Relaxed structures: Pnnm OsAs2(010) on F-43m AlP(100)

7 cells of OsAs2(010) on 8 of AlP(100), with [100] along [001]; the film is strained by +3.1% and +1.0% in the plane and −0.4% along its normal. The learned potential PET-MAD placed the film on the substrate, for up to three pairs of terminations. DFT then relaxed up to 6 Å on each side of the interface, with the rest of the substrate held and the rest of the film rigid, and the same atoms of each slab alone.

The interface (56 Al, 112 As, 56 Os and 56 P atoms), relaxed in r2SCAN+rVV10:
280
Lattice="3.8633 3.8633 0 -15.4534 15.4534 0 0 0 56" pbc="T T F"
Al 1.935 1.935 7.23
P -1.929 3.616 7.202
P 1.932 4.116 7.203
Al -1.928 5.798 7.23
P -5.792 7.479 7.202
P -1.931 7.98 7.203
Al -5.791 9.661 7.23
P -9.656 11.343 7.202
P -5.794 11.843 7.203
Al -9.655 13.525 7.23
P -13.519 15.206 7.202
P -9.658 15.706 7.203
Al 0.001 0 8.611
Al -3.862 3.863 8.611
Al 0 3.86 8.613
Al -7.725 7.727 8.611
Al -3.864 7.724 8.613
Al -11.589 11.59 8.611
Al -7.727 11.587 8.613
Al -11.59 15.45 8.613
P 0.017 1.929 10.003
P -3.846 5.792 10.003
P -0.017 5.794 10.001
P -7.709 9.656 10.003
P -3.88 9.657 10.001
P -11.572 13.519 10.003
P -7.743 13.521 10.001
P -11.607 17.384 10.001
Al 1.934 1.932 11.378
Al -1.929 5.795 11.378
Al 1.932 5.794 11.353
Al -5.792 9.659 11.378
Al -1.932 9.657 11.353
Al -9.655 13.522 11.378
Al -5.795 13.521 11.353
Al -9.658 17.384 11.353
P -1.932 3.863 12.73
P 1.932 3.863 12.73
P -5.795 7.727 12.73
P -1.932 7.727 12.73
P -9.658 11.59 12.73
P -5.795 11.59 12.73
P -13.522 15.453 12.73
P -9.658 15.453 12.73
Al 0 0 14.096
Al -3.863 3.863 14.096
Al 0 3.863 14.096
Al -7.727 7.727 14.096
Al -3.863 7.727 14.096
Al -11.59 11.59 14.096
Al -7.727 11.59 14.096
Al -11.59 15.453 14.096
P 0 1.932 15.462
P -3.863 5.795 15.462
P 0 5.795 15.462
P -7.727 9.658 15.462
P -3.863 9.658 15.462
P -11.59 13.522 15.462
P -7.727 13.522 15.462
P -11.59 17.385 15.462
Al -1.932 1.932 16.828
Al 1.932 1.932 16.828
Al -5.795 5.795 16.828
Al -1.932 5.795 16.828
Al -9.658 9.658 16.828
Al -5.795 9.658 16.828
Al -13.522 13.522 16.828
Al -9.658 13.522 16.828
P -1.932 3.863 18.194
P 1.932 3.863 18.194
P -5.795 7.727 18.194
P -1.932 7.727 18.194
P -9.658 11.59 18.194
P -5.795 11.59 18.194
P -13.522 15.453 18.194
P -9.658 15.453 18.194
Al -7.713 15.43 19.544
Al -11.589 15.504 19.475
Al -11.588 19.273 19.545
Al 0.003 3.846 19.555
Al -7.726 7.741 19.609
Al -3.875 7.742 19.582
Al 0.016 7.685 19.601
Al -7.751 11.648 19.577
P -11.599 13.578 20.746
P 0.004 1.893 20.905
P -3.889 5.793 20.949
P -11.542 17.342 20.9
P 0.095 5.707 20.993
P -3.85 9.65 21.012
P -7.835 9.736 20.951
P -7.76 13.563 21.007
Al -1.919 5.79 22.249
Al -13.39 13.508 22.218
Al -9.816 13.834 22.216
Al -13.521 17.239 22.218
Al -5.889 9.844 22.264
Al 2.071 5.551 22.421
Al -1.887 9.546 22.455
Al -9.71 9.727 22.471
P -1.794 3.803 23.509
P -5.933 7.869 23.508
P -10.029 11.943 23.502
P -13.298 15.354 23.632
P 2.461 3.483 23.713
P -9.668 15.629 23.726
P -1.714 7.515 23.778
P -5.852 11.595 23.82
Al 0.334 3.887 24.538
Al -3.81 8.124 24.519
Al -7.929 12.329 24.511
Al -11.597 16.611 24.612
As -11.059 12.194 25.616
As -0.388 1.639 25.676
As -2.599 3.604 25.684
As -4.676 5.874 25.686
As -6.845 7.868 25.67
As -8.931 10.136 25.692
As -13.75 14.555 25.814
Os 3.149 3.169 26.248
Os -9.531 15.945 26.2
Os -1.034 7.428 26.377
Os -5.297 11.695 26.377
Os 1.072 5.205 26.494
Os -3.184 9.468 26.5
Os -7.432 13.771 26.471
As -12.057 16.128 27.124
As -1.2 5.026 27.234
As -5.494 9.342 27.23
As -9.793 13.71 27.173
As 0.981 2.812 27.301
As -3.345 7.133 27.326
As -7.651 11.469 27.321
As -9.081 16.745 28.577
As -11.413 19.045 28.631
As 1.844 5.788 28.722
As -0.35 7.982 28.673
As -2.511 10.151 28.733
As -4.694 12.337 28.675
As -6.872 14.531 28.71
Os -12.854 15.289 29.415
Os 0.391 2.064 29.523
Os -1.846 4.272 29.495
Os -4.012 6.469 29.549
Os -6.213 8.648 29.494
Os -8.388 10.853 29.544
Os -10.613 13.071 29.453
As 0.526 4.419 30.338
As -1.661 6.623 30.322
As -3.859 8.82 30.344
As -6.043 11.011 30.321
As -8.256 13.219 30.327
As -10.48 15.433 30.263
As -12.704 17.642 30.294
As -0.262 1.366 31.755
As -2.469 3.573 31.755
As -4.677 5.781 31.755
As -6.885 7.988 31.755
As -9.092 10.196 31.755
As -11.3 12.404 31.755
As -13.508 14.611 31.755
Os 1.229 5.083 32.575
Os -0.979 7.29 32.575
Os -3.187 9.498 32.575
Os -5.394 11.705 32.575
Os -7.602 13.913 32.575
Os -9.81 16.121 32.575
Os -12.017 18.328 32.575
As 1.067 2.727 33.394
As -1.141 4.934 33.394
As -3.348 7.142 33.394
As -5.556 9.349 33.394
As -7.763 11.557 33.394
As -9.971 13.765 33.394
As -12.179 15.972 33.394
As 1.896 5.763 34.843
As -0.311 7.97 34.843
As -2.519 10.178 34.843
As -4.726 12.386 34.843
As -6.934 14.593 34.843
As -9.142 16.801 34.843
As -11.349 19.008 34.843
Os 0.398 2.051 35.662
Os -1.81 4.259 35.662
Os -4.018 6.466 35.662
Os -6.225 8.674 35.662
Os -8.433 10.882 35.662
Os -10.64 13.089 35.662
Os -12.848 15.297 35.662
As 0.562 4.407 36.48
As -1.646 6.615 36.48
As -3.853 8.822 36.48
As -6.061 11.03 36.48
As -8.269 13.238 36.48
As -10.476 15.445 36.48
As -12.684 17.653 36.48
As -0.262 1.366 37.931
As -2.469 3.573 37.931
As -4.677 5.781 37.931
As -6.885 7.988 37.931
As -9.092 10.196 37.931
As -11.3 12.404 37.931
As -13.508 14.611 37.931
Os 1.229 5.083 38.75
Os -0.979 7.29 38.75
Os -3.187 9.498 38.75
Os -5.394 11.705 38.75
Os -7.602 13.913 38.75
Os -9.81 16.121 38.75
Os -12.017 18.328 38.75
As 1.067 2.727 39.569
As -1.141 4.934 39.569
As -3.348 7.142 39.569
As -5.556 9.349 39.569
As -7.763 11.557 39.569
As -9.971 13.765 39.569
As -12.179 15.972 39.569
As 1.896 5.763 41.018
As -0.311 7.97 41.018
As -2.519 10.178 41.018
As -4.726 12.386 41.018
As -6.934 14.593 41.018
As -9.142 16.801 41.018
As -11.349 19.008 41.018
Os 0.398 2.051 41.837
Os -1.81 4.259 41.837
Os -4.018 6.466 41.837
Os -6.225 8.674 41.837
Os -8.433 10.882 41.837
Os -10.64 13.089 41.837
Os -12.848 15.297 41.837
As 0.562 4.407 42.655
As -1.646 6.615 42.655
As -3.853 8.822 42.655
As -6.061 11.03 42.655
As -8.269 13.238 42.655
As -10.476 15.445 42.655
As -12.684 17.653 42.655
As -0.293 1.351 44.087
As -2.5 3.558 44.087
As -4.708 5.766 44.087
As -6.915 7.974 44.087
As -9.123 10.181 44.087
As -11.331 12.389 44.087
As -13.538 14.597 44.087
Os 1.238 5.086 44.915
Os -0.969 7.293 44.915
Os -3.177 9.501 44.915
Os -5.385 11.709 44.915
Os -7.592 13.916 44.915
Os -9.8 16.124 44.915
Os -12.008 18.332 44.915
As 1.073 2.716 45.707
As -1.135 4.923 45.707
As -3.343 7.131 45.707
As -5.55 9.339 45.707
As -7.758 11.546 45.707
As -9.966 13.754 45.707
As -12.173 15.961 45.707
As 1.933 5.782 47.204
As -0.275 7.99 47.204
As -2.482 10.197 47.204
As -4.69 12.405 47.204
As -6.898 14.613 47.204
As -9.105 16.82 47.204
As -11.313 19.028 47.204
Os 0.473 2.115 47.877
Os -1.734 4.322 47.877
Os -3.942 6.53 47.877
Os -6.15 8.737 47.877
Os -8.357 10.945 47.877
Os -10.565 13.153 47.877
Os -12.773 15.36 47.877
As 0.54 4.393 48.85
As -1.668 6.601 48.85
As -3.875 8.808 48.85
As -6.083 11.016 48.85
As -8.29 13.224 48.85
As -10.498 15.431 48.85
As -12.706 17.639 48.85

The strained slab of Pnnm OsAs2(010) alone (112 As and 56 Os atoms), relaxed in r2SCAN+rVV10:
168
Lattice="3.8633 3.8633 0 -15.4534 15.4534 0 0 0 38.4" pbc="T T F"
As -0.308 1.328 7.536
As -2.515 3.536 7.536
As -4.723 5.744 7.535
As -6.931 7.951 7.535
As -9.139 10.158 7.535
As -11.346 12.366 7.535
As -13.553 14.574 7.535
Os 1.272 5.116 8.537
Os -0.936 7.323 8.537
Os -3.144 9.531 8.537
Os -5.352 11.738 8.536
Os -7.559 13.945 8.537
Os -9.767 16.153 8.537
Os -11.974 18.361 8.537
As 1.066 2.702 9.192
As -1.142 4.909 9.192
As -3.35 7.117 9.192
As -5.558 9.324 9.192
As -7.766 11.532 9.191
As -9.973 13.739 9.192
As -12.18 15.947 9.192
As 1.898 5.742 10.684
As -0.31 7.949 10.684
As -2.518 10.157 10.683
As -4.725 12.364 10.683
As -6.933 14.572 10.683
As -9.14 16.779 10.683
As -11.348 18.987 10.684
Os 0.4 2.035 11.492
Os -1.808 4.243 11.492
Os -4.016 6.451 11.491
Os -6.224 8.658 11.491
Os -8.431 10.866 11.491
Os -10.638 13.073 11.491
Os -12.846 15.281 11.491
As 0.541 4.385 12.31
As -1.667 6.593 12.31
As -3.875 8.8 12.31
As -6.082 11.008 12.31
As -8.289 13.215 12.309
As -10.497 15.423 12.31
As -12.705 17.63 12.309
As -0.269 1.359 13.748
As -2.477 3.567 13.748
As -4.684 5.775 13.748
As -6.892 7.982 13.748
As -9.099 10.19 13.748
As -11.307 12.398 13.748
As -13.515 14.605 13.748
Os 1.221 5.076 14.568
Os -0.986 7.284 14.568
Os -3.194 9.492 14.568
Os -5.401 11.699 14.568
Os -7.609 13.907 14.568
Os -9.817 16.114 14.568
Os -12.024 18.322 14.568
As 1.06 2.72 15.387
As -1.148 4.928 15.387
As -3.355 7.136 15.387
As -5.563 9.343 15.387
As -7.771 11.551 15.387
As -9.978 13.758 15.387
As -12.186 15.966 15.387
As 1.889 5.756 16.836
As -0.318 7.964 16.836
As -2.526 10.172 16.836
As -4.734 12.379 16.836
As -6.941 14.587 16.836
As -9.149 16.794 16.836
As -11.357 19.002 16.836
Os 0.391 2.045 17.655
Os -1.817 4.253 17.655
Os -4.025 6.46 17.655
Os -6.232 8.668 17.655
Os -8.44 10.875 17.655
Os -10.648 13.083 17.655
Os -12.855 15.291 17.655
As 0.555 4.401 18.473
As -1.653 6.609 18.473
As -3.861 8.816 18.473
As -6.068 11.024 18.473
As -8.276 13.231 18.473
As -10.483 15.439 18.473
As -12.691 17.647 18.473
As -0.269 1.359 19.924
As -2.477 3.567 19.924
As -4.684 5.775 19.924
As -6.892 7.982 19.924
As -9.099 10.19 19.924
As -11.307 12.398 19.924
As -13.515 14.605 19.924
Os 1.221 5.076 20.743
Os -0.986 7.284 20.743
Os -3.194 9.492 20.743
Os -5.401 11.699 20.743
Os -7.609 13.907 20.743
Os -9.817 16.114 20.743
Os -12.024 18.322 20.743
As 1.06 2.72 21.562
As -1.148 4.928 21.562
As -3.355 7.136 21.562
As -5.563 9.343 21.562
As -7.771 11.551 21.562
As -9.978 13.758 21.562
As -12.186 15.966 21.562
As 1.889 5.756 23.011
As -0.318 7.964 23.011
As -2.526 10.172 23.011
As -4.734 12.379 23.011
As -6.941 14.587 23.011
As -9.149 16.794 23.011
As -11.357 19.002 23.011
Os 0.391 2.045 23.83
Os -1.817 4.253 23.83
Os -4.025 6.46 23.83
Os -6.232 8.668 23.83
Os -8.44 10.875 23.83
Os -10.648 13.083 23.83
Os -12.855 15.291 23.83
As 0.555 4.401 24.648
As -1.653 6.609 24.648
As -3.861 8.816 24.648
As -6.068 11.024 24.648
As -8.276 13.231 24.648
As -10.483 15.439 24.648
As -12.691 17.647 24.648
As -0.3 1.345 26.08
As -2.507 3.552 26.08
As -4.715 5.76 26.08
As -6.923 7.967 26.08
As -9.13 10.175 26.08
As -11.338 12.383 26.08
As -13.545 14.59 26.08
Os 1.231 5.08 26.908
Os -0.977 7.287 26.908
Os -3.184 9.495 26.908
Os -5.392 11.703 26.908
Os -7.599 13.91 26.908
Os -9.807 16.118 26.908
Os -12.015 18.325 26.908
As 1.066 2.71 27.7
As -1.142 4.917 27.7
As -3.35 7.125 27.7
As -5.557 9.332 27.7
As -7.765 11.54 27.7
As -9.973 13.748 27.7
As -12.18 15.955 27.7
As 1.926 5.776 29.197
As -0.282 7.984 29.197
As -2.49 10.191 29.197
As -4.697 12.399 29.197
As -6.905 14.607 29.197
As -9.112 16.814 29.197
As -11.32 19.022 29.197
Os 0.466 2.108 29.87
Os -1.741 4.316 29.87
Os -3.949 6.524 29.87
Os -6.157 8.731 29.87
Os -8.364 10.939 29.87
Os -10.572 13.146 29.87
Os -12.78 15.354 29.87
As 0.533 4.387 30.843
As -1.675 6.595 30.843
As -3.882 8.802 30.843
As -6.09 11.01 30.843
As -8.298 13.217 30.843
As -10.505 15.425 30.843
As -12.713 17.633 30.843

The interface (56 Al, 112 As, 56 Os and 56 P atoms), relaxed in r2SCAN+rVV10:
280
Lattice="3.8633 3.8633 0 -15.4534 15.4534 0 0 0 57.6" pbc="T T F"
P -1.929 3.85 7.187
P -5.793 7.714 7.187
P -9.656 11.577 7.187
P -13.52 15.44 7.187
Al -3.37 3.862 8.879
Al -0.495 3.865 8.883
Al -7.234 7.725 8.879
Al -4.359 7.729 8.883
Al -11.097 11.588 8.879
Al -8.222 11.592 8.883
Al -14.96 15.452 8.879
Al -12.085 15.455 8.883
P 0.002 1.931 10.151
P -3.861 5.794 10.151
P -0.004 5.797 10.153
P -7.725 9.658 10.151
P -3.867 9.661 10.153
P -11.588 13.521 10.151
P -7.73 13.524 10.153
P -11.594 17.387 10.153
Al 1.932 1.963 11.534
Al -1.931 5.826 11.534
Al 1.933 5.763 11.529
Al -1.93 9.626 11.529
Al -5.795 9.689 11.534
Al -5.793 13.489 11.529
Al -9.658 13.553 11.534
Al -9.657 17.353 11.529
P -1.931 3.861 12.87
P 1.931 3.864 12.909
P -5.794 7.724 12.87
P -1.932 7.727 12.909
P -9.658 11.587 12.87
P -5.795 11.59 12.909
P -13.521 15.451 12.87
P -9.659 15.454 12.909
Al 0 0 14.251
Al -3.863 3.863 14.251
Al 0 3.863 14.251
Al -7.727 7.727 14.251
Al -3.863 7.727 14.251
Al -11.59 11.59 14.251
Al -7.727 11.59 14.251
Al -11.59 15.453 14.251
P 0 1.932 15.617
P -3.863 5.795 15.617
P 0 5.795 15.617
P -7.727 9.658 15.617
P -3.863 9.658 15.617
P -11.59 13.522 15.617
P -7.727 13.522 15.617
P -11.59 17.385 15.617
Al -1.932 1.932 16.983
Al 1.932 1.932 16.983
Al -5.795 5.795 16.983
Al -1.932 5.795 16.983
Al -9.658 9.658 16.983
Al -5.795 9.658 16.983
Al -13.522 13.522 16.983
Al -9.658 13.522 16.983
P -1.932 3.863 18.349
P 1.932 3.863 18.349
P -5.795 7.727 18.349
P -1.932 7.727 18.349
P -9.658 11.59 18.349
P -5.795 11.59 18.349
P -13.522 15.453 18.349
P -9.658 15.453 18.349
Al 0 0 19.714
Al -3.863 3.863 19.714
Al 0 3.863 19.714
Al -7.727 7.727 19.714
Al -3.863 7.727 19.714
Al -11.59 11.59 19.714
Al -7.727 11.59 19.714
Al -11.59 15.453 19.714
P -7.721 9.679 21.039
P -0.011 1.906 21.094
P -3.871 5.788 21.058
P -0.019 5.794 21.109
P -3.882 9.663 21.063
P -11.506 13.503 21.085
P -7.732 13.543 21.087
P -11.588 17.384 21.129
Al -1.939 9.612 22.399
Al -9.633 9.742 22.39
Al -5.818 9.719 22.419
Al -13.434 13.489 22.415
Al 1.89 1.92 22.511
Al 1.925 5.693 22.49
Al -1.983 5.812 22.468
Al -9.607 13.508 22.537
P -5.868 7.722 23.665
P -5.817 11.713 23.738
P -1.956 3.825 23.752
P -13.409 15.367 23.827
P 1.765 3.801 23.947
P -2.137 7.765 23.853
P -9.505 11.544 23.922
P -9.603 15.474 23.88
Al -3.932 3.97 24.961
Al -7.75 7.931 25.047
Al -11.576 18.98 25.011
Al -11.502 11.576 25.207
Al -4.185 8.041 25.288
Al -7.541 11.483 25.342
Al -11.548 15.549 25.314
Al -0.329 3.816 25.494
P 0.151 1.645 26.144
P -3.896 5.949 26.137
P -6.374 9.51 26.115
P -10.693 13.512 26.237
As -6.961 13.492 27.074
As -11.643 17.578 27.118
As -0.357 6.797 27.185
As -2.351 9.036 27.189
As -4.597 11.245 27.338
As 1.95 4.695 27.39
As -8.96 15.619 27.392
Os -7.035 11.095 27.882
Os -11.282 15.187 27.879
Os 1.45 2.377 27.968
Os -0.476 4.553 27.98
Os -2.761 6.697 28.028
Os -4.889 8.886 28.005
Os -9.244 13.233 28.051
As -13.785 15.366 28.646
As -2.819 4.304 28.807
As -9.4 10.892 28.787
As -5.05 6.545 28.913
As -7.195 8.752 28.902
As -0.711 2.196 28.982
As -11.6 13.064 28.976
As 2.369 2.929 30.235
As -10.841 16.125 30.226
As 0.168 5.139 30.283
As -2.007 7.337 30.284
As -4.202 9.509 30.293
As -6.418 11.735 30.256
As -8.61 13.892 30.322
Os -14.551 14.616 31.02
Os -3.525 3.631 31.102
Os -5.729 5.844 31.12
Os -7.933 8.027 31.101
Os -10.097 10.201 31.077
Os -12.338 12.407 31.132
Os -1.327 1.434 31.15
As 1.05 1.546 31.895
As -1.158 3.783 31.93
As -3.35 5.973 31.918
As -5.566 8.177 31.933
As -7.76 10.385 31.912
As -9.98 12.562 31.94
As -12.207 14.797 31.894
As 1.883 4.591 33.358
As -0.325 6.799 33.358
As -2.533 9.007 33.358
As -4.74 11.214 33.358
As -6.948 13.422 33.358
As -9.155 15.63 33.358
As -11.363 17.837 33.358
Os 1.736 2.218 34.177
Os -0.471 4.426 34.177
Os -2.679 6.634 34.177
Os -4.887 8.841 34.177
Os -7.094 11.049 34.177
Os -9.302 13.257 34.177
Os -11.509 15.464 34.177
As -0.62 2.057 34.997
As -2.827 4.264 34.997
As -5.035 6.472 34.997
As -7.243 8.68 34.997
As -9.45 10.887 34.997
As -11.658 13.095 34.997
As -13.866 15.303 34.997
As 2.416 2.886 36.446
As 0.209 5.094 36.446
As -1.999 7.301 36.446
As -4.207 9.509 36.446
As -6.414 11.717 36.446
As -8.622 13.924 36.446
As -10.829 16.132 36.446
Os -1.295 1.387 37.265
Os -3.503 3.595 37.265
Os -5.71 5.803 37.265
Os -7.918 8.01 37.265
Os -10.126 10.218 37.265
Os -12.333 12.426 37.265
Os -14.541 14.633 37.265
As 1.061 1.552 38.083
As -1.147 3.759 38.083
As -3.354 5.967 38.083
As -5.562 8.175 38.083
As -7.77 10.382 38.083
As -9.977 12.59 38.083
As -12.185 14.797 38.083
As 1.883 4.591 39.533
As -0.325 6.799 39.533
As -2.533 9.007 39.533
As -4.74 11.214 39.533
As -6.948 13.422 39.533
As -9.155 15.63 39.533
As -11.363 17.837 39.533
Os 1.736 2.218 40.353
Os -0.471 4.426 40.353
Os -2.679 6.634 40.353
Os -4.887 8.841 40.353
Os -7.094 11.049 40.353
Os -9.302 13.257 40.353
Os -11.509 15.464 40.353
As -0.62 2.057 41.172
As -2.827 4.264 41.172
As -5.035 6.472 41.172
As -7.243 8.68 41.172
As -9.45 10.887 41.172
As -11.658 13.095 41.172
As -13.866 15.303 41.172
As 2.416 2.886 42.621
As 0.209 5.094 42.621
As -1.999 7.301 42.621
As -4.207 9.509 42.621
As -6.414 11.717 42.621
As -8.622 13.924 42.621
As -10.829 16.132 42.621
Os -1.295 1.387 43.44
Os -3.503 3.595 43.44
Os -5.71 5.803 43.44
Os -7.918 8.01 43.44
Os -10.126 10.218 43.44
Os -12.333 12.426 43.44
Os -14.541 14.633 43.44
As 1.061 1.552 44.258
As -1.147 3.759 44.258
As -3.354 5.967 44.258
As -5.562 8.175 44.258
As -7.77 10.382 44.258
As -9.977 12.59 44.258
As -12.185 14.797 44.258
As 1.868 4.561 45.69
As -0.34 6.768 45.69
As -2.547 8.976 45.69
As -4.755 11.184 45.69
As -6.963 13.391 45.69
As -9.17 15.599 45.69
As -11.378 17.806 45.69
Os 1.74 2.228 46.518
Os -0.468 4.436 46.518
Os -2.676 6.643 46.518
Os -4.883 8.851 46.518
Os -7.091 11.058 46.518
Os -9.299 13.266 46.518
Os -11.506 15.474 46.518
As -0.63 2.062 47.31
As -2.838 4.27 47.31
As -5.046 6.478 47.31
As -7.253 8.685 47.31
As -9.461 10.893 47.31
As -11.669 13.101 47.31
As -13.876 15.308 47.31
As 2.436 2.923 48.807
As 0.228 5.13 48.807
As -1.979 7.338 48.807
As -4.187 9.546 48.807
As -6.394 11.753 48.807
As -8.602 13.961 48.807
As -10.81 16.168 48.807
Os -1.232 1.463 49.48
Os -3.439 3.671 49.48
Os -5.647 5.878 49.48
Os -7.855 8.086 49.48
Os -10.062 10.293 49.48
Os -12.27 12.501 49.48
Os -14.477 14.709 49.48
As 1.047 1.53 50.453
As -1.161 3.737 50.453
As -3.368 5.945 50.453
As -5.576 8.153 50.453
As -7.784 10.36 50.453
As -9.991 12.568 50.453
As -12.199 14.776 50.453
